Relaxed point defects in Ta2GaN (P63/mmc)

Each is one defect in a periodic cell, named by the atoms that it adds and removes. Nearby atoms may have rearranged, and its site needn't be the most stable one. Unless it was free, the lattice is the bulk crystal's, which may come from another functional.

Si in place of one Ta atom (Ga24N24SiTa47), relaxed in r2SCAN:
96
Lattice="-8.8635 -5.1173 0 8.8635 -5.1173 0 0 0 14.4087" pbc="T T T"
N -4.441 -7.662 0.004
N 4.441 -7.662 0.004
N -5.907 -5.118 0.001
N -2.971 -5.117 0.004
N 0 -5.115 0.001
N 2.971 -5.117 0.004
N 5.907 -5.118 0.001
N -1.469 -2.574 0.004
N 1.469 -2.574 0.004
Ta -1.472 -9.379 1.388
Ta 1.472 -9.379 1.388
Ta -2.956 -6.822 1.393
Ta 0 -6.829 1.388
Ta 2.956 -6.822 1.393
Ta -4.436 -4.26 1.385
Ta -1.479 -4.271 1.385
Ta 1.479 -4.271 1.385
Ta 4.436 -4.26 1.385
Ta -2.948 -1.704 1.385
Ta 0 -1.707 1.393
Ta 2.948 -1.704 1.385
Ga 0 -8.529 3.6
Ga -7.387 -5.966 3.596
Ga -4.461 -5.953 3.585
Ga -1.474 -5.972 3.596
Ga 1.474 -5.972 3.596
Ga 4.461 -5.953 3.585
Ga 7.387 -5.966 3.596
Ga -5.913 -3.413 3.596
Ga -2.955 -3.412 3.595
Ga 0 -3.446 3.585
Ga 2.955 -3.412 3.595
Ga 5.913 -3.413 3.596
Ta -1.463 -9.374 5.817
Ta 1.463 -9.374 5.817
Ta -3.006 -6.794 5.767
Ta 0 -6.839 5.817
Ta 3.006 -6.794 5.767
Ta -4.442 -4.251 5.811
Ta -1.484 -4.28 5.811
Ta 1.484 -4.28 5.811
Ta 4.442 -4.251 5.811
Ta 0 -1.765 5.767
Ta -2.938 -1.703 5.811
Ta 2.938 -1.703 5.811
N -1.556 -7.63 7.074
N 1.556 -7.63 7.074
N 0 -0.091 7.074
N -5.901 -5.122 7.191
N -2.945 -5.121 7.208
N 0 -5.109 7.191
N 2.945 -5.121 7.208
N 5.901 -5.122 7.191
N -4.439 -2.565 7.208
N 4.439 -2.565 7.208
N -1.479 -2.549 7.208
N 1.479 -2.549 7.208
Ta -2.845 -8.513 8.566
Ta 2.845 -8.513 8.566
Ta -1.437 -6.073 8.566
Ta 1.437 -6.073 8.566
Ta -4.422 -5.976 8.593
Ta 4.422 -5.976 8.593
Ta -7.455 -5.884 8.566
Ta 7.455 -5.884 8.566
Ta -2.955 -3.412 8.57
Ta 0 -3.4 8.593
Ta 2.955 -3.412 8.57
Si 0 -8.529 9.316
Ga -2.896 -6.857 10.8
Ga 2.896 -6.857 10.8
Ga -4.39 -4.259 10.786
Ga 4.39 -4.259 10.786
Ga -1.503 -4.231 10.786
Ga 1.503 -4.231 10.786
Ga -2.971 -1.745 10.786
Ga 2.971 -1.745 10.786
Ga 0 -1.638 10.8
Ga 0 -6.587 10.901
Ga -7.182 -4.382 10.901
Ga 7.182 -4.382 10.901
Ta 0 -8.529 12.97
Ta -4.431 -5.971 13
Ta -1.491 -5.962 13.044
Ta 1.491 -5.962 13.044
Ta 4.431 -5.971 13
Ta -5.895 -3.404 13.044
Ta -2.955 -3.412 13.025
Ta 0 -3.41 13
Ta 2.955 -3.412 13.025
Ta 5.895 -3.404 13.044
Ta -1.478 -0.869 13.044
Ta 1.478 -0.869 13.044
N 0 -10.225 14.403
N -1.469 -7.681 14.403
N 1.469 -7.681 14.403

Si in place of one Ga atom (Ga23N24SiTa48), relaxed in r2SCAN:
96
Lattice="-8.8635 -5.1173 0 8.8635 -5.1173 0 0 0 14.4087" pbc="T T T"
N 0 -10.232 0.023
N -1.475 -7.677 0.023
N 1.475 -7.677 0.023
N -5.921 -5.11 0.014
N -2.957 -5.115 0
N 0 -5.132 0.014
N 2.957 -5.115 0
N 5.921 -5.11 0.014
N -4.428 -2.557 0
N -1.478 -2.563 0
N 1.478 -2.563 0
N 4.428 -2.557 0
Ta -1.459 -9.371 1.431
Ta 1.459 -9.371 1.431
Ta -5.915 -6.818 1.389
Ta -2.968 -6.816 1.389
Ta 0 -6.844 1.431
Ta 2.968 -6.816 1.389
Ta 5.915 -6.818 1.389
Ta -4.439 -4.261 1.389
Ta -1.476 -4.272 1.389
Ta 1.476 -4.272 1.389
Ta 4.439 -4.261 1.389
Ta 0 -1.721 1.389
Ga -2.992 -8.502 3.602
Si 0 -8.529 3.602
Ga 2.992 -8.502 3.602
Ga -4.454 -5.957 3.602
Ga -1.52 -5.951 3.602
Ga 1.52 -5.951 3.602
Ga 4.454 -5.957 3.602
Ga -2.955 -3.412 3.602
Ga 0 -3.437 3.602
Ga 2.955 -3.412 3.602
Ga -1.472 -0.899 3.602
Ga 1.472 -0.899 3.602
Ta -1.459 -9.371 5.773
Ta 1.459 -9.371 5.773
Ta -5.915 -6.818 5.815
Ta -2.968 -6.816 5.815
Ta 0 -6.844 5.773
Ta 2.968 -6.816 5.815
Ta 5.915 -6.818 5.815
Ta -4.439 -4.261 5.815
Ta -1.476 -4.272 5.815
Ta 1.476 -4.272 5.815
Ta 4.439 -4.261 5.815
Ta 0 -1.721 5.815
N 0 -10.232 7.182
N -1.475 -7.677 7.182
N 1.475 -7.677 7.182
N -5.921 -5.11 7.191
N -2.957 -5.115 7.205
N 0 -5.132 7.191
N 2.957 -5.115 7.205
N 5.921 -5.11 7.191
N -4.428 -2.557 7.205
N -1.478 -2.563 7.205
N 1.478 -2.563 7.205
N 4.428 -2.557 7.205
Ta -2.952 -8.528 8.586
Ta 0 -8.529 8.58
Ta 2.952 -8.528 8.586
Ta -4.436 -5.968 8.59
Ta -1.477 -5.973 8.586
Ta 1.477 -5.973 8.586
Ta 4.436 -5.968 8.59
Ta -2.955 -3.412 8.594
Ta 0 -3.416 8.59
Ta 2.955 -3.412 8.594
Ta -1.475 -0.851 8.586
Ta 1.475 -0.851 8.586
Ga -1.474 -9.38 10.807
Ga 1.474 -9.38 10.807
Ga -2.959 -6.821 10.807
Ga 0 -6.827 10.807
Ga 2.959 -6.821 10.807
Ga -4.437 -4.261 10.807
Ga -1.477 -4.271 10.807
Ga 1.477 -4.271 10.807
Ga 4.437 -4.261 10.807
Ga -2.949 -1.703 10.807
Ga 0 -1.71 10.807
Ga 2.949 -1.703 10.807
Ta -2.952 -8.528 13.027
Ta 0 -8.529 13.033
Ta 2.952 -8.528 13.027
Ta -4.436 -5.968 13.023
Ta -1.477 -5.973 13.027
Ta 1.477 -5.973 13.027
Ta 4.436 -5.968 13.023
Ta -2.955 -3.412 13.019
Ta 0 -3.416 13.023
Ta 2.955 -3.412 13.019
Ta -1.475 -0.851 13.027
Ta 1.475 -0.851 13.027

Si in place of one N atom (Ga24N23SiTa48), relaxed in r2SCAN:
96
Lattice="-8.8635 -5.1173 0 8.8635 -5.1173 0 0 0 14.4087" pbc="T T T"
N -4.43 -7.675 0.001
N -1.502 -7.629 0.001
N 1.506 -7.628 0.001
Si -8.861 -5.116 0.001
N -5.853 -5.116 0.001
N -2.952 -5.116 0.001
N 0.002 -5.116 0.001
N 2.957 -5.116 0.001
N 5.858 -5.116 0.001
N -4.43 -2.558 0.001
N -1.502 -2.604 0.001
N 1.506 -2.604 0.001
Ta -5.922 -6.813 1.391
Ta -2.985 -6.801 1.396
Ta 0.002 -6.839 1.391
Ta 2.99 -6.801 1.396
Ta -1.477 -4.302 1.396
Ta 1.481 -4.302 1.396
Ta -4.395 -4.245 1.396
Ta 4.399 -4.245 1.396
Ta -2.937 -1.696 1.391
Ta -1.59 -9.314 1.47
Ta -7.269 -4.197 1.47
Ta 0.002 -1.837 1.47
Ga -3.01 -8.493 3.632
Ga 0.003 -8.526 3.614
Ga -7.383 -5.969 3.614
Ga -4.447 -5.954 3.611
Ga -1.479 -5.99 3.611
Ga 1.484 -5.992 3.611
Ga 4.452 -5.954 3.611
Ga 0.003 -3.478 3.632
Ga -5.848 -3.376 3.633
Ga -2.93 -3.403 3.611
Ga 2.936 -3.404 3.611
Ga -1.475 -0.852 3.614
Ta -1.475 -9.38 5.814
Ta -5.911 -6.819 5.821
Ta -2.956 -6.819 5.822
Ta 0.003 -6.827 5.821
Ta 2.962 -6.818 5.822
Ta -7.382 -4.262 5.814
Ta -4.424 -4.26 5.822
Ta -1.475 -4.269 5.822
Ta 1.48 -4.268 5.822
Ta 4.429 -4.26 5.822
Ta -2.947 -1.701 5.821
Ta 0.003 -1.705 5.814
N -4.429 -7.674 7.205
N -1.475 -7.673 7.205
N 1.481 -7.673 7.205
N -8.861 -5.116 7.205
N -5.905 -5.116 7.205
N -2.952 -5.116 7.205
N 0.003 -5.116 7.205
N 2.957 -5.116 7.205
N 5.911 -5.116 7.205
N -4.429 -2.557 7.205
N -1.475 -2.558 7.205
N 1.48 -2.558 7.205
Ta -2.947 -8.53 8.59
Ta 0.003 -8.526 8.596
Ta -7.382 -5.969 8.596
Ta -4.424 -5.971 8.589
Ta -1.475 -5.963 8.589
Ta 1.48 -5.963 8.589
Ta 4.43 -5.971 8.589
Ta -5.911 -3.413 8.59
Ta -2.956 -3.413 8.589
Ta 0.003 -3.405 8.59
Ta 2.962 -3.413 8.589
Ta -1.475 -0.852 8.596
Ga -1.475 -9.38 10.797
Ga -5.848 -6.855 10.778
Ga -2.93 -6.829 10.8
Ga 0.003 -6.755 10.778
Ga 2.936 -6.829 10.8
Ga -7.383 -4.263 10.797
Ga -4.446 -4.278 10.8
Ga 4.451 -4.278 10.8
Ga -1.479 -4.242 10.8
Ga 1.484 -4.241 10.8
Ga -3.01 -1.738 10.779
Ga 0.003 -1.705 10.797
Ta 0.002 -8.395 12.941
Ta -7.269 -6.035 12.941
Ta -1.59 -0.918 12.941
Ta -2.937 -8.536 13.02
Ta -4.395 -5.987 13.015
Ta 4.399 -5.987 13.015
Ta -1.477 -5.93 13.015
Ta 1.482 -5.93 13.015
Ta -5.922 -3.419 13.02
Ta -2.985 -3.431 13.015
Ta 0.002 -3.393 13.02
Ta 2.99 -3.432 13.015
